Relaxed structures: Pnma NiSi(111) on Fm-3m SnF3(100)

3 cells of NiSi(111) on 3 of SnF3(100), with [1-10] along [011]; the film is strained by +1.7% and −2.4% in the plane and +0.5% along its normal. The learned potential PET-MAD placed the film on the substrate, for up to three pairs of terminations. DFT then relaxed up to 6 Å on each side of the interface, with the rest of the substrate held and the rest of the film rigid, and the same atoms of each slab alone.

The interface (90 F, 60 Ni, 60 Si and 30 Sn atoms), relaxed in r2SCAN+rVV10:
240
Lattice="6.1395 0 0 0 18.4186 0 0 0 46.08" pbc="T T F"
F 6.086 0.199 6.731
F 6.086 6.338 6.731
F 6.086 12.478 6.731
Sn 3.082 2.627 8.414
F 1.417 4.397 8.351
F 4.707 4.386 8.387
Sn 3.082 8.767 8.414
F 1.417 10.536 8.351
F 4.707 10.525 8.387
Sn 3.082 14.906 8.414
F 1.417 16.676 8.351
F 4.707 16.665 8.387
Sn 6.131 5.793 8.56
Sn 6.131 11.933 8.56
Sn 6.131 18.073 8.56
F 1.4 1.028 9.023
F 1.4 7.168 9.023
F 1.4 13.307 9.023
F 4.718 1.019 9.06
F 4.718 7.159 9.06
F 4.718 13.298 9.06
F 0.011 5.295 10.482
F 0.011 11.434 10.482
F 0.011 17.574 10.482
F 3.069 3.047 10.557
F 3.069 9.187 10.557
F 3.069 15.326 10.557
Sn 0 0 12.586
F 1.667 1.667 12.586
F 4.472 1.667 12.586
Sn 3.07 3.07 12.586
F 1.667 4.472 12.586
F 4.472 4.472 12.586
Sn 0 6.139 12.586
F 1.667 7.807 12.586
F 4.472 7.807 12.586
Sn 3.07 9.209 12.586
F 1.667 10.612 12.586
F 4.472 10.612 12.586
Sn 0 12.279 12.586
F 1.667 13.947 12.586
F 4.472 13.947 12.586
Sn 3.07 15.349 12.586
F 1.667 16.751 12.586
F 4.472 16.751 12.586
F 3.07 3.07 14.569
F 3.07 9.209 14.569
F 3.07 15.349 14.569
F 0 0 14.944
F 0 6.139 14.944
F 0 12.279 14.944
Sn 0 0 16.927
F 1.402 1.402 16.927
F 4.737 1.402 16.927
Sn 3.07 3.07 16.927
F 1.402 4.737 16.927
F 4.737 4.737 16.927
Sn 0 6.139 16.927
F 1.402 7.542 16.927
F 4.737 7.542 16.927
Sn 3.07 9.209 16.927
F 1.402 10.877 16.927
F 4.737 10.877 16.927
Sn 0 12.279 16.927
F 1.402 13.681 16.927
F 4.737 13.681 16.927
Sn 3.07 15.349 16.927
F 1.402 17.016 16.927
F 4.737 17.016 16.927
F 0 0 18.91
F 0 6.139 18.91
F 0 12.279 18.91
F 3.07 3.07 19.285
F 3.07 9.209 19.285
F 3.07 15.349 19.285
Sn 0 0 21.269
F 1.667 1.667 21.269
F 4.472 1.667 21.269
Sn 3.07 3.07 21.269
F 1.667 4.472 21.269
F 4.472 4.472 21.269
Sn 0 6.139 21.269
F 1.667 7.807 21.269
F 4.472 7.807 21.269
Sn 3.07 9.209 21.269
F 1.667 10.612 21.269
F 4.472 10.612 21.269
Sn 0 12.279 21.269
F 1.667 13.947 21.269
F 4.472 13.947 21.269
Sn 3.07 15.349 21.269
F 1.667 16.751 21.269
F 4.472 16.751 21.269
F 3.098 9.282 23.195
F 3.057 2.959 23.312
F 3.102 15.468 23.276
F 0.326 17.338 23.428
F 5.796 11.487 23.506
F 5.33 5.482 23.598
F 1.441 6.795 24.074
F 2.006 13.021 24.14
F 5.416 14.211 24.102
F 4.542 0.749 24.302
F 1.215 1.227 24.699
Sn 0.26 12.63 24.944
F 1.343 4.063 25.031
Sn 6.006 18.159 25.125
Sn 0.244 5.823 25.206
Sn 3.578 14.716 25.255
Sn 2.759 2.544 25.445
F 4.823 16.611 25.558
F 4.624 12.608 25.849
F 5.077 4.517 26.034
F 5.274 7.287 26.005
F 0.823 11.068 25.991
F 1.405 17.167 25.964
F 0.87 13.995 26.264
Sn 3.711 9.876 26.635
F 5.549 0.671 26.773
F 1.396 6.121 26.783
Ni 4.252 4.312 27.802
Ni 6.123 10.418 27.797
Ni 2.002 16.651 27.808
Ni 2.937 2.072 28.02
Ni 5.045 7.95 27.981
Ni 0.738 14.2 28.206
Si 2.834 8.242 28.642
Si 0.814 2.151 28.673
Si 4.694 14.458 28.71
Ni 5.134 0.631 28.944
Ni 1.124 6.685 28.891
Si 2.863 18.413 28.919
Si 2.514 4.852 29.02
Si 4.466 11.19 29.038
Si 0.816 12.122 29.037
Ni 2.998 12.907 29.019
Si 5.014 5.99 29.081
Si 0.316 17.212 29.104
Ni 2.26 10.401 29.214
Ni 0.277 4.263 29.349
Si 0.451 8.887 29.333
Ni 4.212 16.612 29.29
Si 4.576 2.825 29.411
Si 2.383 15.137 29.423
Ni 4.3 9.146 30.169
Ni 2.241 2.982 30.298
Ni 0.103 15.281 30.285
Ni 1.161 0.577 30.421
Ni 3.248 6.699 30.393
Ni 5.261 12.892 30.433
Si 0.957 6.95 31.125
Si 5.022 0.828 31.159
Si 2.987 13.146 31.211
Ni 5.297 5.514 31.403
Ni 1.232 11.653 31.363
Ni 3.209 17.817 31.376
Si 2.575 9.853 31.486
Si 4.549 16.04 31.541
Si 0.505 3.723 31.559
Si 3.008 4.774 31.594
Si 5.069 10.907 31.57
Si 0.922 17.056 31.608
Ni 4.38 2.998 31.728
Ni 0.295 9.126 31.681
Ni 2.307 15.305 31.746
Si 4.643 7.665 31.944
Si 2.588 1.503 31.984
Si 0.556 13.785 31.982
Ni 0.295 1.752 32.694
Ni 2.352 7.897 32.677
Ni 4.41 14.053 32.696
Ni 3.344 11.59 32.941
Ni 1.286 5.465 32.95
Ni 5.356 17.752 32.965
Si 5.151 5.716 33.674
Si 1.058 11.855 33.674
Si 3.104 17.995 33.674
Ni 3.366 4.245 33.888
Ni 5.413 10.384 33.888
Ni 1.32 16.524 33.888
Si 4.739 2.487 34.041
Si 0.646 8.627 34.041
Si 2.693 14.766 34.041
Si 1.073 3.49 34.097
Si 3.119 9.629 34.097
Si 5.166 15.769 34.097
Ni 2.444 1.73 34.249
Ni 4.49 7.87 34.249
Ni 0.398 14.01 34.249
Si 0.659 0.26 34.462
Si 2.706 6.399 34.462
Si 4.752 12.539 34.462
Ni 4.537 0.513 35.181
Ni 0.444 6.653 35.181
Ni 2.49 12.793 35.181
Ni 5.502 4.211 35.436
Ni 1.409 10.35 35.436
Ni 3.456 16.49 35.436
Si 3.233 4.425 36.181
Si 5.28 10.564 36.181
Si 1.187 16.704 36.181
Ni 1.466 2.961 36.339
Ni 3.513 9.1 36.339
Ni 5.559 15.24 36.339
Si 2.821 1.179 36.548
Si 4.867 7.319 36.548
Si 0.774 13.459 36.548
Si 5.298 2.264 36.632
Si 1.205 8.403 36.632
Si 3.252 14.543 36.632
Ni 0.519 0.466 36.733
Ni 2.566 6.605 36.733
Ni 4.612 12.745 36.733
Si 0.793 5.112 36.951
Si 2.839 11.251 36.951
Si 4.886 17.391 36.951
Ni 4.625 5.35 37.689
Ni 0.532 11.489 37.689
Ni 2.579 17.629 37.689
Ni 3.534 2.914 37.995
Ni 5.581 9.053 37.995
Ni 1.488 15.193 37.995
Si 1.329 3.053 38.696
Si 3.375 9.193 38.696
Si 5.421 15.332 38.696
Ni 5.573 1.686 38.861
Ni 1.48 7.825 38.861
Ni 3.526 13.965 38.861
Si 0.919 0.038 39.092
Si 3.307 0.927 39.14
Si 2.965 6.178 39.092
Si 5.353 7.066 39.14
Si 5.012 12.317 39.092
Si 1.26 13.206 39.14
Ni 0.753 5.341 39.161
Ni 2.8 11.481 39.161
Ni 4.846 17.62 39.161
Si 5.201 3.844 39.367
Si 1.108 9.983 39.367
Si 3.155 16.123 39.367

The strained slab of Pnma NiSi(111) alone (60 Ni and 60 Si atoms), relaxed in r2SCAN+rVV10:
120
Lattice="6.1395 0 0 0 18.4186 0 0 0 25.6" pbc="T T F"
Ni 4.13 4.109 7.08
Ni 0.036 10.249 7.08
Ni 2.083 16.389 7.08
Ni 2.896 1.87 7.416
Ni 4.942 8.008 7.416
Ni 0.849 14.148 7.416
Si 0.692 2.08 7.771
Si 2.738 8.22 7.771
Si 4.785 14.36 7.771
Si 2.396 4.929 8.116
Si 4.924 5.917 8.096
Si 4.441 11.069 8.116
Si 0.83 12.058 8.096
Si 0.349 17.209 8.116
Si 2.877 18.198 8.096
Ni 5.093 0.543 8.179
Ni 1 6.682 8.178
Ni 3.046 12.822 8.179
Ni 0.206 4.214 8.464
Ni 2.252 10.353 8.464
Ni 4.299 16.493 8.464
Si 4.564 2.707 8.682
Si 0.471 8.846 8.682
Si 2.517 14.986 8.682
Ni 2.214 3.016 9.428
Ni 4.261 9.156 9.428
Ni 0.168 15.295 9.428
Ni 1.204 0.564 9.553
Ni 3.251 6.704 9.553
Ni 5.297 12.844 9.553
Si 5.072 0.816 10.382
Si 0.979 6.956 10.381
Si 3.025 13.095 10.382
Ni 5.307 5.517 10.544
Ni 1.214 11.657 10.544
Ni 3.26 17.796 10.544
Si 0.51 3.727 10.71
Si 3.009 4.772 10.742
Si 2.557 9.867 10.71
Si 5.055 10.912 10.742
Si 4.603 16.006 10.71
Si 0.962 17.052 10.742
Ni 4.377 2.999 10.94
Ni 0.284 9.138 10.939
Ni 2.33 15.278 10.939
Si 2.592 1.503 11.133
Si 4.639 7.643 11.133
Si 0.546 13.782 11.133
Ni 0.333 1.758 11.88
Ni 2.38 7.897 11.88
Ni 4.426 14.037 11.88
Ni 1.303 5.456 12.139
Ni 3.349 11.595 12.139
Ni 5.396 17.735 12.139
Si 5.174 5.712 12.854
Si 1.081 11.852 12.854
Si 3.128 17.991 12.854
Ni 3.39 4.241 13.068
Ni 5.437 10.381 13.068
Ni 1.344 16.52 13.068
Si 4.763 2.483 13.221
Si 0.67 8.623 13.221
Si 2.717 14.763 13.221
Si 1.097 3.486 13.277
Si 3.143 9.625 13.277
Si 5.19 15.765 13.277
Ni 2.468 1.727 13.429
Ni 4.514 7.866 13.429
Ni 0.421 14.006 13.429
Si 0.683 0.256 13.642
Si 2.73 6.396 13.642
Si 4.776 12.535 13.642
Ni 4.561 0.51 14.361
Ni 0.468 6.649 14.361
Ni 2.514 12.789 14.361
Ni 5.526 4.207 14.617
Ni 1.433 10.347 14.617
Ni 3.48 16.486 14.617
Si 3.257 4.421 15.361
Si 5.304 10.561 15.361
Si 1.211 16.7 15.361
Ni 1.49 2.957 15.519
Ni 3.537 9.097 15.519
Ni 5.583 15.236 15.519
Si 2.845 1.176 15.727
Si 4.891 7.315 15.727
Si 0.798 13.455 15.727
Si 5.322 2.26 15.811
Si 1.229 8.399 15.811
Si 3.275 14.539 15.811
Ni 0.543 0.462 15.912
Ni 2.59 6.601 15.912
Ni 4.636 12.741 15.912
Si 0.817 5.108 16.131
Si 2.863 11.248 16.131
Si 4.91 17.387 16.131
Ni 4.649 5.346 16.869
Ni 0.556 11.486 16.869
Ni 2.603 17.625 16.869
Ni 3.558 2.91 17.175
Ni 5.605 9.049 17.175
Ni 1.512 15.189 17.175
Si 1.352 3.05 17.876
Si 3.399 9.189 17.876
Si 5.445 15.329 17.876
Ni 5.596 1.682 18.041
Ni 1.503 7.821 18.041
Ni 3.55 13.961 18.041
Si 0.943 0.034 18.272
Si 3.331 0.923 18.32
Ni 0.777 5.337 18.341
Si 2.989 6.174 18.272
Si 5.377 7.062 18.32
Ni 2.824 11.477 18.341
Si 5.036 12.313 18.272
Si 1.284 13.202 18.32
Ni 4.87 17.616 18.341
Si 5.225 3.84 18.547
Si 1.132 9.98 18.547
Si 3.179 16.119 18.547

The interface (90 F, 60 Ni, 60 Si and 30 Sn atoms), relaxed in r2SCAN+rVV10:
240
Lattice="6.1395 0 0 0 18.4186 0 0 0 46.08" pbc="T T F"
F 6.086 0.199 6.629
F 6.086 6.338 6.629
F 6.086 12.478 6.629
F 1.417 4.397 8.249
F 1.417 10.536 8.249
F 1.417 16.676 8.249
Sn 3.082 2.627 8.312
F 4.707 4.386 8.285
Sn 3.082 8.767 8.312
F 4.707 10.525 8.285
Sn 3.082 14.906 8.312
F 4.707 16.665 8.285
Sn 6.131 5.793 8.458
Sn 6.131 11.933 8.458
Sn 6.131 18.073 8.458
F 1.4 1.028 8.92
F 1.4 7.168 8.92
F 1.4 13.307 8.92
F 4.718 1.019 8.958
F 4.718 7.159 8.958
F 4.718 13.298 8.958
F 0.011 5.295 10.38
F 0.011 11.434 10.38
F 0.011 17.574 10.38
F 3.069 3.047 10.454
F 3.069 9.187 10.454
F 3.069 15.326 10.454
Sn 0 0 12.484
F 1.667 1.667 12.484
F 4.472 1.667 12.484
Sn 3.07 3.07 12.484
F 1.667 4.472 12.484
F 4.472 4.472 12.484
Sn 0 6.139 12.484
F 1.667 7.807 12.484
F 4.472 7.807 12.484
Sn 3.07 9.209 12.484
F 1.667 10.612 12.484
F 4.472 10.612 12.484
Sn 0 12.279 12.484
F 1.667 13.947 12.484
F 4.472 13.947 12.484
Sn 3.07 15.349 12.484
F 1.667 16.751 12.484
F 4.472 16.751 12.484
F 3.07 3.07 14.467
F 3.07 9.209 14.467
F 3.07 15.349 14.467
F 0 0 14.842
F 0 6.139 14.842
F 0 12.279 14.842
Sn 0 0 16.825
F 1.402 1.402 16.825
F 4.737 1.402 16.825
Sn 3.07 3.07 16.825
F 1.402 4.737 16.825
F 4.737 4.737 16.825
Sn 0 6.139 16.825
F 1.402 7.542 16.825
F 4.737 7.542 16.825
Sn 3.07 9.209 16.825
F 1.402 10.877 16.825
F 4.737 10.877 16.825
Sn 0 12.279 16.825
F 1.402 13.681 16.825
F 4.737 13.681 16.825
Sn 3.07 15.349 16.825
F 1.402 17.016 16.825
F 4.737 17.016 16.825
F 0 0 18.808
F 0 6.139 18.808
F 0 12.279 18.808
F 3.07 3.07 19.183
F 3.07 9.209 19.183
F 3.07 15.349 19.183
Sn 0 0 21.166
F 1.667 1.667 21.166
F 4.472 1.667 21.166
Sn 3.07 3.07 21.166
F 1.667 4.472 21.166
F 4.472 4.472 21.166
Sn 0 6.139 21.166
F 1.667 7.807 21.166
F 4.472 7.807 21.166
Sn 3.07 9.209 21.166
F 1.667 10.612 21.166
F 4.472 10.612 21.166
Sn 0 12.279 21.166
F 1.667 13.947 21.166
F 4.472 13.947 21.166
Sn 3.07 15.349 21.166
F 1.667 16.751 21.166
F 4.472 16.751 21.166
F 3.075 9.203 23.097
F 3.106 3.023 23.196
F 3.118 15.398 23.173
F 5.533 1.32 23.429
F 5.986 6.885 23.436
F 1.523 18.124 23.434
F 0.613 12.572 23.495
F 5.287 4.288 24.331
F 1.831 5.007 24.378
F 5.301 17.167 24.617
Sn 0.362 0.395 24.83
F 4.803 14.044 24.818
Sn 0.121 5.856 25.059
F 1.605 1.972 25.213
Sn 3.205 3.532 25.29
Sn 0.382 13.115 25.344
F 1.198 14.9 25.266
Sn 3.57 15.844 25.283
F 5.609 11.486 25.942
F 4.572 6.237 25.953
F 1.143 7.201 25.961
F 2.068 12.469 26.01
F 5.248 1.071 26.14
F 1.546 17.767 26.075
Sn 3.567 8.964 26.465
F 0.662 4.56 26.632
F 5.659 13.765 27.213
Ni 5.342 10.565 27.857
Ni 1.406 16.895 27.879
Ni 3.31 4.237 28.049
Si 1.105 4.773 28.371
Si 3.171 10.964 28.408
Si 5.349 17.029 28.396
Si 3.367 2.184 28.706
Si 2.902 7.667 28.746
Si 5.411 8.541 28.682
Ni 1.483 9.38 28.726
Ni 3.597 15.621 28.696
Si 0.95 1.449 28.792
Ni 5.562 3.152 28.816
Si 4.883 13.816 28.764
Si 1.469 14.949 28.916
Ni 2.683 13.091 29.048
Ni 4.902 0.705 29.076
Si 4.973 5.42 29.096
Ni 0.654 6.862 29.098
Si 0.865 11.596 29.121
Si 3.004 17.848 29.171
Ni 2.775 5.746 29.893
Ni 4.798 11.895 29.903
Ni 0.732 17.957 30.023
Ni 1.76 3.256 30.053
Ni 3.77 9.426 30.146
Ni 5.784 15.501 30.155
Si 1.493 9.69 30.919
Si 3.502 15.836 30.929
Si 5.594 3.531 30.964
Ni 3.802 2.069 31.133
Ni 5.839 8.213 31.136
Ni 1.736 14.333 31.176
Si 5.153 0.286 31.313
Si 1.504 1.36 31.342
Si 1.08 6.417 31.3
Si 3.546 7.473 31.301
Si 3.102 12.556 31.277
Si 5.587 13.571 31.345
Ni 4.94 5.709 31.457
Ni 0.833 11.84 31.501
Ni 2.861 17.983 31.514
Si 3.133 4.233 31.671
Si 5.185 10.365 31.681
Si 1.074 16.473 31.731
Ni 4.947 16.726 32.439
Ni 0.871 4.446 32.45
Ni 2.911 10.594 32.45
Ni 5.929 2.022 32.722
Ni 1.843 8.163 32.692
Ni 3.89 14.302 32.696
Si 3.662 2.28 33.427
Si 5.708 8.42 33.427
Si 1.615 14.559 33.427
Ni 1.878 0.809 33.641
Ni 3.924 6.949 33.641
Ni 5.971 13.088 33.641
Si 5.724 0.054 33.85
Si 5.297 5.191 33.794
Si 1.631 6.194 33.85
Si 1.204 11.331 33.794
Si 3.677 12.333 33.85
Si 3.251 17.47 33.794
Ni 3.002 4.434 34.002
Ni 5.048 10.574 34.002
Ni 0.955 16.713 34.002
Si 1.217 2.964 34.215
Si 3.264 9.103 34.215
Si 5.31 15.243 34.215
Ni 5.102 3.206 34.912
Ni 1.009 9.346 34.912
Ni 3.056 15.485 34.912
Ni 4.019 0.776 35.189
Ni 6.066 6.915 35.189
Ni 1.973 13.055 35.189
Si 1.753 1.021 35.926
Si 3.8 7.161 35.926
Si 5.846 13.3 35.926
Ni 2.02 5.679 36.121
Ni 4.066 11.818 36.121
Ni 6.113 17.958 36.121
Si 3.389 3.903 36.289
Si 5.88 4.94 36.324
Si 5.435 10.043 36.289
Si 1.787 11.079 36.324
Si 1.342 16.182 36.289
Si 3.834 17.219 36.324
Ni 1.095 3.166 36.517
Ni 3.141 9.305 36.517
Ni 5.188 15.445 36.517
Si 5.439 1.696 36.691
Si 1.346 7.836 36.691
Si 3.392 13.975 36.691
Ni 3.183 1.954 37.438
Ni 5.229 8.093 37.438
Ni 1.136 14.233 37.438
Ni 4.191 5.634 37.636
Ni 0.098 11.774 37.636
Ni 2.144 17.913 37.636
Si 1.962 5.884 38.483
Si 4.008 12.024 38.483
Si 6.055 18.163 38.483
Ni 0.097 4.515 38.584
Ni 2.143 10.655 38.584
Ni 4.19 16.794 38.584
Ni 5.527 2.022 38.885
Si 4.004 3.703 38.851
Ni 1.434 8.161 38.885
Si 6.051 9.842 38.851
Ni 3.48 14.301 38.885
Si 1.958 15.982 38.851
Si 1.657 3.015 38.975
Si 3.704 9.155 38.975
Si 5.75 15.294 38.975
Si 3.766 0.515 39.198
Si 5.813 6.655 39.198
Si 1.72 12.794 39.198
Ni 1.586 0.904 39.49
Ni 3.632 7.043 39.49
Ni 5.679 13.183 39.49

The strained slab of Pnma NiSi(111) alone (60 Ni and 60 Si atoms), relaxed in r2SCAN+rVV10:
120
Lattice="6.1395 0 0 0 18.4186 0 0 0 25.6" pbc="T T F"
Ni 3.291 4.301 7.074
Ni 5.337 10.441 7.074
Ni 1.244 16.58 7.074
Si 1.105 4.676 7.362
Si 3.152 10.816 7.362
Si 5.198 16.956 7.362
Si 0.889 1.484 7.738
Si 3.271 2.201 7.667
Si 2.935 7.623 7.738
Si 5.317 8.341 7.667
Si 4.982 13.763 7.738
Si 1.224 14.48 7.667
Ni 5.503 3.16 7.75
Ni 1.41 9.299 7.75
Ni 3.456 15.439 7.75
Ni 4.805 0.671 8.026
Ni 0.712 6.81 8.026
Ni 2.759 12.95 8.026
Si 4.983 5.434 8.098
Si 0.89 11.573 8.098
Si 2.937 17.713 8.098
Ni 2.753 5.693 8.96
Ni 4.799 11.832 8.96
Ni 0.706 17.972 8.96
Ni 1.709 3.239 9.152
Ni 3.755 9.378 9.152
Ni 5.802 15.518 9.152
Si 5.583 3.504 9.928
Si 1.49 9.643 9.928
Si 3.537 15.783 9.928
Ni 3.795 2.036 10.105
Ni 5.842 8.175 10.105
Ni 1.749 14.315 10.105
Si 5.146 0.25 10.271
Si 1.492 1.295 10.318
Si 1.053 6.39 10.271
Si 3.538 7.434 10.318
Si 3.099 12.53 10.271
Si 5.585 13.574 10.318
Ni 4.915 5.666 10.469
Ni 0.822 11.806 10.469
Ni 2.869 17.945 10.469
Si 3.132 4.179 10.688
Si 5.179 10.319 10.688
Si 1.086 16.458 10.688
Ni 0.856 4.426 11.438
Ni 2.902 10.566 11.438
Ni 4.949 16.705 11.438
Ni 5.923 1.989 11.696
Ni 1.829 8.129 11.696
Ni 3.876 14.268 11.696
Si 3.652 2.248 12.412
Si 5.699 8.388 12.412
Si 1.606 14.527 12.412
Ni 1.868 0.777 12.626
Ni 3.915 6.917 12.626
Ni 5.961 13.056 12.626
Si 5.714 0.022 12.834
Si 5.287 5.159 12.779
Si 1.621 6.161 12.834
Si 1.194 11.299 12.779
Si 3.667 12.301 12.834
Si 3.241 17.438 12.779
Ni 2.992 4.402 12.987
Ni 5.039 10.542 12.987
Ni 0.946 16.681 12.987
Si 1.207 2.932 13.2
Si 3.254 9.071 13.2
Si 5.3 15.211 13.2
Ni 5.093 3.174 13.897
Ni 1 9.313 13.897
Ni 3.046 15.453 13.897
Ni 4.009 0.744 14.174
Ni 6.056 6.883 14.174
Ni 1.963 13.023 14.174
Si 1.743 0.989 14.911
Si 3.79 7.128 14.911
Si 5.836 13.268 14.911
Ni 2.01 5.646 15.105
Ni 4.056 11.786 15.105
Ni 6.103 17.925 15.105
Si 3.379 3.871 15.273
Si 5.87 4.907 15.308
Si 5.425 10.011 15.273
Si 1.778 11.047 15.308
Si 1.332 16.15 15.273
Si 3.824 17.186 15.308
Ni 1.085 3.134 15.502
Ni 3.132 9.273 15.502
Ni 5.178 15.413 15.502
Si 5.429 1.664 15.675
Si 1.336 7.804 15.675
Si 3.382 13.943 15.675
Ni 3.173 1.922 16.423
Ni 5.22 8.061 16.423
Ni 1.127 14.201 16.423
Ni 4.181 5.602 16.621
Ni 0.088 11.742 16.621
Ni 2.135 17.881 16.621
Si 1.952 5.852 17.468
Si 3.998 11.992 17.468
Si 6.045 18.131 17.468
Ni 0.087 4.483 17.568
Ni 2.133 10.622 17.568
Ni 4.18 16.762 17.568
Si 3.995 3.671 17.835
Si 6.041 9.81 17.835
Si 1.948 15.95 17.835
Ni 5.517 1.989 17.869
Ni 1.424 8.129 17.869
Ni 3.47 14.268 17.869
Si 1.648 2.983 17.959
Si 3.694 9.122 17.959
Si 5.741 15.262 17.959
Si 3.757 0.483 18.182
Si 5.803 6.623 18.182
Si 1.71 12.762 18.182
Ni 1.576 0.872 18.474
Ni 3.623 7.011 18.474
Ni 5.669 13.151 18.474
